Relaxed structures from a DFT study of the reaction Cl* + H* → HCl(g) (recombinative desorption) at two neighbouring atoms of a step's edge (Ge-Cl and Ge-H) on otherwise H-covered Si(001)-2×1 with unrebonded SB steps

They can include metastable forms and reference structures, such as a clean host or a free molecule. Learned potentials proposed many of the starting structures, and made any amorphous part.

A slab (ClGe2H99Si202), relaxed in r2SCAN+rVV10 with the first 128 atoms held:
304
Lattice="15.3748 0 0 0 30.7495 0 0 0 22.5" pbc="T T F"
H 1.922 0.789 6
H 5.766 0.789 6
H 9.609 0.789 6
H 13.453 0.789 6
H 1.922 3.055 6
H 5.766 3.055 6
H 9.609 3.055 6
H 13.453 3.055 6
H 1.922 4.633 6
H 5.766 4.633 6
H 9.609 4.633 6
H 13.453 4.633 6
H 1.922 6.899 6
H 5.766 6.899 6
H 9.609 6.899 6
H 13.453 6.899 6
H 1.922 8.476 6
H 5.766 8.476 6
H 9.609 8.476 6
H 13.453 8.476 6
H 1.922 10.742 6
H 5.766 10.742 6
H 9.609 10.742 6
H 13.453 10.742 6
H 1.922 12.32 6
H 5.766 12.32 6
H 9.609 12.32 6
H 13.453 12.32 6
H 1.922 14.586 6
H 5.766 14.586 6
H 9.609 14.586 6
H 13.453 14.586 6
H 1.922 16.164 6
H 5.766 16.164 6
H 9.609 16.164 6
H 13.453 16.164 6
H 1.922 18.43 6
H 5.766 18.43 6
H 9.609 18.43 6
H 13.453 18.43 6
H 1.922 20.007 6
H 5.766 20.007 6
H 9.609 20.007 6
H 13.453 20.007 6
H 1.922 22.273 6
H 5.766 22.273 6
H 9.609 22.273 6
H 13.453 22.273 6
H 1.922 23.851 6
H 5.766 23.851 6
H 9.609 23.851 6
H 13.453 23.851 6
H 1.922 26.117 6
H 5.766 26.117 6
H 9.609 26.117 6
H 13.453 26.117 6
H 1.922 27.695 6
H 5.766 27.695 6
H 9.609 27.695 6
H 13.453 27.695 6
H 1.922 29.961 6
H 5.766 29.961 6
H 9.609 29.961 6
H 13.453 29.961 6
Si 1.922 1.922 6.968
Si 5.766 1.922 6.968
Si 9.609 1.922 6.968
Si 13.453 1.922 6.968
Si 1.922 5.766 6.968
Si 5.766 5.766 6.968
Si 9.609 5.766 6.968
Si 13.453 5.766 6.968
Si 1.922 9.609 6.968
Si 5.766 9.609 6.968
Si 9.609 9.609 6.968
Si 13.453 9.609 6.968
Si 1.922 13.453 6.968
Si 5.766 13.453 6.968
Si 9.609 13.453 6.968
Si 13.453 13.453 6.968
Si 1.922 17.297 6.968
Si 5.766 17.297 6.968
Si 9.609 17.297 6.968
Si 13.453 17.297 6.968
Si 1.922 21.14 6.968
Si 5.766 21.14 6.968
Si 9.609 21.14 6.968
Si 13.453 21.14 6.968
Si 1.922 24.984 6.968
Si 5.766 24.984 6.968
Si 9.609 24.984 6.968
Si 13.453 24.984 6.968
Si 1.922 28.828 6.968
Si 5.766 28.828 6.968
Si 9.609 28.828 6.968
Si 13.453 28.828 6.968
Si 0 1.922 8.327
Si 3.844 1.922 8.327
Si 7.687 1.922 8.327
Si 11.531 1.922 8.327
Si 0 5.766 8.327
Si 3.844 5.766 8.327
Si 7.687 5.766 8.327
Si 11.531 5.766 8.327
Si 0 9.609 8.327
Si 3.844 9.609 8.327
Si 7.687 9.609 8.327
Si 11.531 9.609 8.327
Si 0 13.453 8.327
Si 3.844 13.453 8.327
Si 7.687 13.453 8.327
Si 11.531 13.453 8.327
Si 0 17.297 8.327
Si 3.844 17.297 8.327
Si 7.687 17.297 8.327
Si 11.531 17.297 8.327
Si 0 21.14 8.327
Si 3.844 21.14 8.327
Si 7.687 21.14 8.327
Si 11.531 21.14 8.327
Si 0 24.984 8.327
Si 3.844 24.984 8.327
Si 7.687 24.984 8.327
Si 11.531 24.984 8.327
Si 0 28.828 8.327
Si 3.844 28.828 8.327
Si 7.687 28.828 8.327
Si 11.531 28.828 8.327
Si 0 0.002 9.624
Si 3.843 0.001 9.624
Si 7.688 0.001 9.624
Si 11.531 0.002 9.624
Si 0 7.686 9.625
Si 3.845 7.686 9.625
Si 7.687 7.685 9.627
Si 11.529 7.686 9.625
Si 0.001 3.843 9.745
Si 3.839 3.841 9.74
Si 7.688 3.841 9.743
Si 11.534 3.841 9.741
Si 3.862 11.51 9.719
Si 7.67 11.513 9.719
Si 11.543 11.511 9.722
Si 15.357 11.512 9.715
Si 3.859 15.374 9.683
Si 7.668 15.371 9.688
Si 11.554 15.373 9.686
Si 15.355 15.373 9.686
Si 3.877 19.219 9.682
Si 7.655 19.219 9.683
Si 11.567 19.22 9.681
Si 15.341 19.219 9.682
Si 3.864 23.066 9.686
Si 7.667 23.066 9.685
Si 11.553 23.066 9.685
Si 15.356 23.066 9.686
Si 3.86 26.924 9.714
Si 7.67 26.924 9.713
Si 11.549 26.924 9.713
Si 15.358 26.924 9.714
Si 1.922 0.02 10.932
Si 5.765 0.003 10.932
Si 9.609 0.018 10.931
Si 13.453 0.006 10.932
Si 1.922 7.665 10.932
Si 5.765 7.678 10.936
Si 9.609 7.663 10.936
Si 13.452 7.68 10.932
Si 1.921 15.328 10.996
Si 9.612 15.333 10.996
Si 1.922 19.219 10.954
Si 9.612 19.223 10.954
Si 1.922 23.11 10.994
Si 9.611 23.114 10.99
Si 9.61 26.997 11.049
Si 5.76 3.833 11.14
Si 9.615 3.833 11.143
Si 13.454 3.842 11.15
Si 1.922 11.439 11.055
Si 9.602 11.424 11.068
Si 13.453 11.514 11.144
Si 5.76 15.395 11.095
Si 13.455 15.388 11.103
Si 5.765 19.224 11.124
Si 13.454 19.222 11.125
Si 5.765 23.056 11.098
Si 13.455 23.055 11.098
Si 5.765 26.921 11.138
Si 13.454 26.921 11.139
Si 1.922 26.994 11.052
Si 1.921 3.842 11.152
Si 5.768 11.499 11.151
Si 1.919 13.381 12.333
Si 9.628 13.379 12.322
Si 1.922 17.288 12.269
Si 9.615 17.295 12.272
Si 1.923 21.152 12.268
Si 9.611 21.16 12.266
Si 1.923 25.056 12.334
Si 9.611 25.06 12.329
Si 1.922 1.83 12.416
Si 5.765 1.822 12.409
Si 9.61 1.828 12.414
Si 13.453 1.825 12.411
Si 5.757 5.843 12.395
Si 9.617 5.838 12.401
Si 1.921 5.853 12.415
Si 13.453 5.86 12.41
Si 1.923 9.482 12.403
Si 5.775 9.484 12.432
Si 9.598 9.468 12.425
Si 13.45 9.498 12.412
Si 1.922 28.949 12.399
Si 5.765 28.934 12.408
Si 9.609 28.949 12.4
Si 13.453 28.935 12.407
Si 5.71 13.481 12.476
Si 13.473 13.481 12.493
Si 5.762 17.303 12.524
Si 13.455 17.3 12.523
Si 5.765 21.15 12.521
Si 13.455 21.148 12.52
Si 5.766 24.96 12.494
Si 13.455 24.959 12.493
Si -0.001 1.21 13.629
Si 3.845 1.209 13.628
Si 7.687 1.211 13.626
Si 11.532 1.209 13.628
Si 7.686 6.421 13.601
Si -0.001 6.474 13.628
Si 3.845 6.466 13.627
Si 11.53 6.466 13.627
Si 7.686 8.819 13.644
Si 0 8.885 13.625
Si 3.842 8.878 13.632
Si 11.531 8.879 13.632
Si 0.001 29.548 13.624
Si 3.843 29.547 13.624
Si 7.688 29.549 13.623
Si 11.531 29.548 13.624
Ge 7.737 13.623 13.745
Si 0.078 13.482 13.772
Si 3.753 13.478 13.782
Ge 11.474 13.483 13.817
Si 0.112 17.301 13.763
Si 3.731 17.3 13.765
Si 11.426 17.319 13.767
Si 7.799 17.36 13.757
Si 0.112 21.143 13.761
Si 3.733 21.143 13.762
Si 7.799 21.176 13.757
Si 11.422 21.159 13.758
Si 0.072 24.96 13.768
Si 3.774 24.959 13.768
Si 7.76 24.979 13.764
Si 11.462 24.969 13.764
H 0.092 12.265 14.643
H 3.745 12.257 14.645
H 0.088 26.177 14.639
H 3.756 26.177 14.639
H 7.776 26.206 14.62
H 11.445 26.191 14.629
H 11.455 12.229 14.707
H 3.848 1.738 15.024
H 7.684 1.739 15.023
H 11.534 1.738 15.024
H 15.371 1.738 15.025
H 3.849 5.931 15.02
H 7.683 5.883 14.995
H 11.532 5.931 15.02
H 15.371 5.944 15.023
H 0.008 9.414 15.021
H 3.828 9.403 15.028
H 11.53 9.404 15.029
Si 0.714 15.392 14.999
Si 3.124 15.393 15.004
Si 10.819 15.441 15.04
Si 8.42 15.506 15.042
Si 0.718 19.223 14.98
Si 3.126 19.223 14.981
Si 10.816 19.244 14.979
Si 8.41 19.269 14.979
Si 0.717 23.053 14.996
Si 3.128 23.053 14.996
Si 8.406 23.079 14.996
Si 10.817 23.067 14.996
H 0.008 29.017 15.019
H 3.835 29.017 15.019
H 7.696 29.02 15.019
H 11.524 29.017 15.019
H 7.692 9.217 15.075
Cl 7.753 11.952 15.183
H 0.174 15.409 16.39
H 3.662 15.41 16.395
H 7.837 15.46 16.413
H 11.361 15.466 16.429
H 0.181 19.222 16.373
H 3.663 19.222 16.374
H 7.867 19.248 16.37
H 11.352 19.24 16.372
H 0.18 23.033 16.389
H 3.664 23.033 16.389
H 7.867 23.049 16.388
H 11.355 23.045 16.388
